Relaxed crystal structures

Ba5La3Zn3TaO15 (P63mc), relaxed in r2SCAN:
{"group": "P6_3mc", "cell": {"a": 11.911, "c": 7.003}, "sites": [["Ba", "2a", 0, 0, 0], ["Ba", "2b", "1/3", "2/3", 0.4862], ["Ba", "6c", 0.1636, 0.8364, 0.1488], ["La", "6c", 0.4808, 0.5192, 0.8084], ["Ta", "2b", "1/3", "2/3", 0.0059], ["Zn", "6c", 0.1759, 0.8241, 0.6451], ["O", "12d", 0.6614, 0.0618, 0.0142], ["O", "6c", 0.2547, 0.7453, 0.8323], ["O", "6c", 0.4123, 0.5877, 0.1564], ["O", "6c", 0.9036, 0.0964, 0.2773]]}

Ba5Y3Zn3TaO15 (P63mc), relaxed in r2SCAN:
{"group": "P6_3mc", "cell": {"a": 11.696, "c": 6.796}, "sites": [["Ba", "2a", 0, 0, 0], ["Ba", "2b", "1/3", "2/3", 0.4844], ["Ba", "6c", 0.1644, 0.8356, 0.1407], ["Y", "6c", 0.4827, 0.5173, 0.8008], ["Ta", "2b", "1/3", "2/3", 0.0012], ["Zn", "6c", 0.1771, 0.8229, 0.6324], ["O", "12d", 0.6528, 0.0572, 0.0097], ["O", "6c", 0.2543, 0.7457, 0.8232], ["O", "6c", 0.4148, 0.5852, 0.1534], ["O", "6c", 0.9026, 0.0974, 0.272]]}

Ba4SrLa3Zn3TaO15 (P63mc), relaxed in r2SCAN:
{"group": "P6_3mc", "cell": {"a": 11.852, "c": 6.95}, "sites": [["Sr", "2a", 0, 0, -0.0136], ["Ba", "2b", "1/3", "2/3", 0.4864], ["Ba", "6c", 0.1606, 0.8394, 0.1551], ["La", "6c", 0.4804, 0.5196, 0.808], ["Ta", "2b", "1/3", "2/3", 0.0067], ["Zn", "6c", 0.174, 0.826, 0.6467], ["O", "12d", 0.663, 0.0608, 0.0127], ["O", "6c", 0.254, 0.746, 0.831], ["O", "6c", 0.4125, 0.5875, 0.157], ["O", "6c", 0.9097, 0.0903, 0.26]]}

Ba3Lu2Mg2Zn3O11 (F-43m), relaxed in r2SCAN:
{"group": "F-43m", "cell": {"a": 13.446}, "sites": [["Ba", "24f", 0.2963, 0, 0], ["Lu", "16e", 0.8364, 0.8364, 0.8364], ["Mg", "16e", 0.0829, 0.0829, 0.0829], ["Zn", "24g", 0.0819, 0.25, 0.25], ["O", "4a", 0, 0, 0], ["O", "4b", 0.5, 0.5, 0.5], ["O", "16e", 0.342, 0.342, 0.342], ["O", "16e", 0.6686, 0.6686, 0.6686], ["O", "48h", 0.165, 0.165, 1.0001]]}

Ba7Zn6Hf4O21 (F-43m), relaxed in r2SCAN:
{"group": "F-43m", "cell": {"a": 13.162}, "sites": [["Ba", "24f", 0.29, 0, 0], ["Ba", "4a", 0, 0, 0], ["Hf", "16e", 0.8381, 0.8381, 0.8381], ["Zn", "24g", 0.0802, 0.25, 0.25], ["O", "4b", 0.5, 0.5, 0.5], ["O", "16e", 0.3424, 0.3424, 0.3424], ["O", "16e", 0.6734, 0.6734, 0.6734], ["O", "48h", 0.1652, 0.1652, 0.9906]]}

Ba7Cd2Zn4Hf4O21 (I-4m2), relaxed in r2SCAN:
{"group": "I-4m2", "cell": {"a": 9.372, "c": 13.412}, "sites": [["Ba", "4e", 0, 0, 0.2894], ["Ba", "8g", 0.2889, 0.2889, 0], ["Ba", "2a", 0, 0, 0], ["Hf", "8i", 0.6762, 0, 0.1629], ["Cd", "4f", 0, 0.5, 0.0882], ["Zn", "8h", 0.8241, 0.3241, 0.25], ["O", "2b", 0, 0, 0.5], ["O", "8i", 0.7036, 0, 0.6659], ["O", "8i", 0.3484, 0, 0.326], ["O", "8i", 0.3197, 0, 0.0132], ["O", "16j", 0.1767, 0.1557, 0.1645]]}

Ba7Hg2Zn4Hf4O21 (I-4m2), relaxed in r2SCAN:
{"group": "I-4m2", "cell": {"a": 9.381, "c": 13.498}, "sites": [["Ba", "4e", 0, 0, 0.2891], ["Ba", "8g", 0.2885, 0.2885, 0], ["Ba", "2a", 0, 0, 0], ["Hf", "8i", 0.6759, 0, 0.1633], ["Hg", "4f", 0, 0.5, 0.0932], ["Zn", "8h", 0.8224, 0.3224, 0.25], ["O", "2b", 0, 0, 0.5], ["O", "8i", 0.7098, 0, 0.6675], ["O", "8i", 0.3487, 0, 0.3255], ["O", "8i", 0.3163, 0, 0.0146], ["O", "16j", 0.1771, 0.1557, 0.1647]]}

Ba7Cd2Zn4Hf4O21 (Cm), relaxed in r2SCAN:
{"group": "Im", "cell": {"a": 9.42, "b": 9.412, "c": 13.274, "beta": 90.87}, "sites": [["Ba", "2a", 0, 0, 0], ["Ba", "2a", -0.0083, 0, 0.2911], ["Ba", "2a", -0.005, 0, 0.7128], ["Ba", "4b", 0.2852, 0.2907, 0.0007], ["Ba", "4b", 0.7067, 0.2877, 0.0043], ["Hf", "2a", 0.6649, 0, 0.1661], ["Hf", "2a", 0.3142, 0, 0.163], ["Hf", "4b", -0.0082, 0.3247, 0.8404], ["Zn", "2a", 0.4941, 0, 0.5765], ["Zn", "2a", 0.485, 0, 0.9287], ["Zn", "4b", 0.8173, 0.3296, 0.255], ["Cd", "4b", 0.1533, 0.3347, 0.2509], ["O", "2a", 0.0031, 0, 0.5026], ["O", "2a", 0.6926, 0, 0.6374], ["O", "2a", 0.3214, 0, 0.6647], ["O", "4b", 0.9781, 0.313, 0.3553], ["O", "2a", 0.3389, 0, 0.3267], ["O", "2a", 0.6428, 0, 0.3298], ["O", "4b", -0.0115, 0.348, 0.6769], ["O", "2a", 0.3179, 0, 0.012], ["O", "2a", 0.6566, 0, 0.0147], ["O", "4b", -0.0083, 0.331, 0.9917], ["O", "4b", 0.1604, 0.1469, 0.1597], ["O", "4b", 0.8116, 0.1557, 0.1717], ["O", "4b", 0.1455, 0.176, 0.8362], ["O", "4b", 0.8448, 0.171, 0.8429]]}

Ba7Cd2Zn4Hf4O21 (Cmmm), relaxed in r2SCAN:
{"group": "Cmmm", "cell": {"a": 4.242, "b": 69.768, "c": 4.087}, "sites": [["Ba", "2c", 0.5, 0, 0.5], ["Ba", "4j", 0, 0.4401, 0.5], ["Ba", "4j", 0, 0.3802, 0.5], ["Ba", "4j", 0, 0.2017, 0.5], ["Hf", "4i", 0, 0.03, 0], ["Hf", "4i", 0, 0.09, 0], ["Zn", "4i", 0, 0.147, 0], ["Zn", "4i", 0, 0.3253, 0], ["Cd", "4i", 0, 0.2662, 0], ["O", "2a", 0, 0, 0], ["O", "4j", 0, 0.03, 0.5], ["O", "4i", 0, 0.47, 0], ["O", "4i", 0, 0.06, 0], ["O", "4j", 0, 0.0904, 0.5], ["O", "4i", 0, 0.4104, 0], ["O", "4i", 0, 0.1197, 0], ["O", "4i", 0, 0.3525, 0], ["O", "4i", 0, 0.1742, 0], ["O", "4i", 0, 0.2981, 0], ["O", "4i", 0, 0.2336, 0]]}

Ba7Cd2Zn4Hf4O21 (C2/m), relaxed in r2SCAN:
{"group": "C2/m", "cell": {"a": 67.429, "b": 4.104, "c": 4.108, "beta": 94.49}, "sites": [["Ba", "2d", 0, 0.5, 0.5], ["Ba", "4i", 0.4373, 0, 0.4193], ["Ba", "4i", 0.3746, 0, 0.3388], ["Ba", "4i", 0.1998, 0, 0.2816], ["Hf", "4i", 0.0314, 0, 0.0405], ["Hf", "4i", 0.0942, 0, 0.1213], ["Zn", "4i", 0.154, 0, 0.1975], ["Zn", "4i", 0.3275, 0, 0.2736], ["Cd", "4i", 0.2664, 0, 0.1289], ["O", "2a", 0, 0, 0], ["O", "4i", 0.0314, 0, 0.5405], ["O", "4i", 0.4686, 0, -0.0404], ["O", "4i", 0.0627, 0, 0.0808], ["O", "4i", 0.0942, 0, 0.6213], ["O", "4i", 0.4058, 0, -0.1213], ["O", "4i", 0.125, 0, 1.1614], ["O", "4i", 0.3367, 0, 0.7912], ["O", "4i", 0.163, 0, 0.7105], ["O", "4i", 0.2982, 0, 1.2694], ["O", "4i", 0.2346, 0, 1.1329]]}

Ba7Cd2Zn4Hf4O21 (Cmmm), relaxed in r2SCAN:
{"group": "Cmmm", "cell": {"a": 4.16, "b": 67.532, "c": 4.07}, "sites": [["Ba", "2c", 0.5, 0, 0.5], ["Ba", "4j", 0, 0.4377, 0.5], ["Ba", "4j", 0, 0.3754, 0.5], ["Ba", "4i", 0, 0.1997, 0], ["Hf", "4i", 0, 0.0312, 0], ["Hf", "4i", 0, 0.0937, 0], ["Zn", "4i", 0, 0.1532, 0], ["Zn", "4j", 0, 0.3288, 0.5], ["Cd", "4j", 0, 0.267, 0.5], ["O", "2a", 0, 0, 0], ["O", "4j", 0, 0.0312, 0.5], ["O", "4i", 0, 0.4688, 0], ["O", "4i", 0, 0.0623, 0], ["O", "4j", 0, 0.0936, 0.5], ["O", "4i", 0, 0.4063, 0], ["O", "4i", 0, 0.1243, 0], ["O", "4i", 0, 0.3382, 0], ["O", "4j", 0, 0.1625, 0.5], ["O", "4j", 0, 0.3, 0.5], ["O", "4j", 0, 0.2325, 0.5]]}
